Relaxed surfaces of Sc2InO (Cmcm)

Miller indices refer to the conventional cell with roughly a = 4.2 Å, b = 15.7 Å, c = 4.3 Å. A slab's termination, or an adsorbate's site, needn't be the most stable one. Unless it was free, the lattice is the bulk crystal's, which may come from another functional.

A (010) slab (4 In, 4 O and 8 Sc atoms), relaxed in r2SCAN:
16
Lattice="4.2255 0 0 0 4.2372 0 0 0 28.1257" pbc="T T F"
In 0 1.059 7.481
Sc 2.113 3.178 7.565
O 2.113 3.178 9.649
Sc 2.113 1.059 10.108
Sc 0 3.178 10.107
O 0 1.059 10.649
Sc 0 1.059 12.73
In 2.113 3.178 12.885
In 2.113 1.059 15.241
Sc 0 3.178 15.396
O 0 3.178 17.477
Sc 0 1.059 18.019
Sc 2.113 3.178 18.018
O 2.113 1.059 18.477
Sc 2.113 1.059 20.561
In 0 3.178 20.645

A (001) slab (6 In, 6 O and 12 Sc atoms), relaxed in r2SCAN:
24
Lattice="4.2255 0 0 -2.1128 7.8167 0 0 0 25.4931" pbc="T T F"
In 0 6.808 7.426
Sc 0 1.355 7.499
O 0 3.376 7.45
Sc 2.113 3.963 7.476
O 2.113 4.408 9.525
In 2.113 1.228 9.567
Sc 0 3.914 9.569
Sc 2.113 6.507 9.572
Sc 0 1.328 11.703
O 0 3.407 11.677
Sc 2.113 3.918 11.686
In 0 6.566 11.695
In 2.113 1.25 13.798
Sc 0 3.899 13.807
O 2.113 4.409 13.816
Sc 2.113 6.489 13.79
Sc 0 1.31 15.921
Sc 2.113 3.902 15.925
In 0 6.589 15.926
O 0 3.409 15.968
Sc 0 3.854 18.017
O 2.113 4.441 18.043
Sc 2.113 6.462 17.994
In 2.113 1.009 18.067

A (131) slab (10 In, 10 O and 20 Sc atoms), relaxed in r2SCAN:
40
Lattice="5.9841 0 0 -1.5084 9.0135 0 0 0 27.3713" pbc="T T F"
O 3.849 6.33 7.679
In 0.745 2.35 8.282
Sc 3.86 8.178 8.422
Sc -0.687 5.269 8.536
In 0.905 8.456 8.513
Sc 3.735 2.199 8.599
Sc 2.349 5.382 8.592
O 3.781 4.096 9.499
O 0.773 4.969 10.07
Sc 0.772 0.814 11.017
In 3.772 0.649 11.057
Sc 2.252 3.739 11.083
Sc 5.256 3.778 11.114
Sc 0.736 6.777 11.107
In 3.733 6.913 11.155
O 0.762 2.573 12.137
O 3.744 3.452 12.638
In -0.749 8.21 13.616
Sc 2.247 2.286 13.69
Sc 5.245 2.258 13.682
Sc 3.745 5.273 13.654
Sc 2.24 8.284 13.717
In 0.749 5.347 13.755
O 3.749 1.092 14.734
O 0.746 1.971 15.235
In 2.252 6.644 16.216
Sc 2.236 0.766 16.257
Sc 5.241 0.805 16.288
In 3.721 3.896 16.315
Sc -0.736 6.781 16.264
Sc 0.736 3.73 16.354
O -0.773 8.589 17.301
O 3.712 0.448 17.872
Sc 3.758 2.345 18.772
Sc 3.635 8.176 18.779
Sc 0.687 8.288 18.835
In 5.079 5.101 18.858
Sc 2.124 5.379 18.949
In 0.764 2.194 19.09
O 2.135 7.227 19.693

A (061) slab (10 In, 10 O and 20 Sc atoms), relaxed in r2SCAN:
40
Lattice="4.2255 0 0 -2.1128 14.9228 0 0 0 27.078" pbc="T T F"
Sc 0 4.932 7.623
In 2.113 6.586 8.547
Sc 0 1.489 8.749
O 2.113 1.459 9.017
O 0 3.588 9.151
Sc 2.113 3.458 9.715
Sc 0 8.339 9.658
In 2.113 13.165 9.827
Sc 2.113 0.247 10.708
In 2.113 10.203 10.698
Sc 0 5.252 10.798
O 2.113 4.968 11.262
O 0 7.327 11.452
Sc 0 11.943 11.837
Sc 2.113 7.046 11.881
In 0 2.009 11.958
In 2.113 13.878 12.848
Sc 2.113 3.869 13.004
Sc 0 8.863 12.981
O 2.113 8.561 13.405
O 0 10.942 13.673
Sc 2.113 0.711 14.074
Sc 2.113 10.639 14.097
In 0 5.624 14.23
In 0 2.57 15.12
Sc 2.113 7.559 15.241
Sc 0 12.457 15.197
O 2.113 12.175 15.626
O 0 14.534 15.816
Sc 2.113 14.251 16.28
Sc 2.113 4.332 16.37
In 0 9.299 16.38
In 0 6.337 17.251
Sc 2.113 1.122 17.363
Sc 2.113 11.163 17.421
O 0 0.992 17.927
O 2.113 3.121 18.061
Sc 0 3.091 18.329
In 0 12.917 18.531
Sc 2.113 14.57 19.455
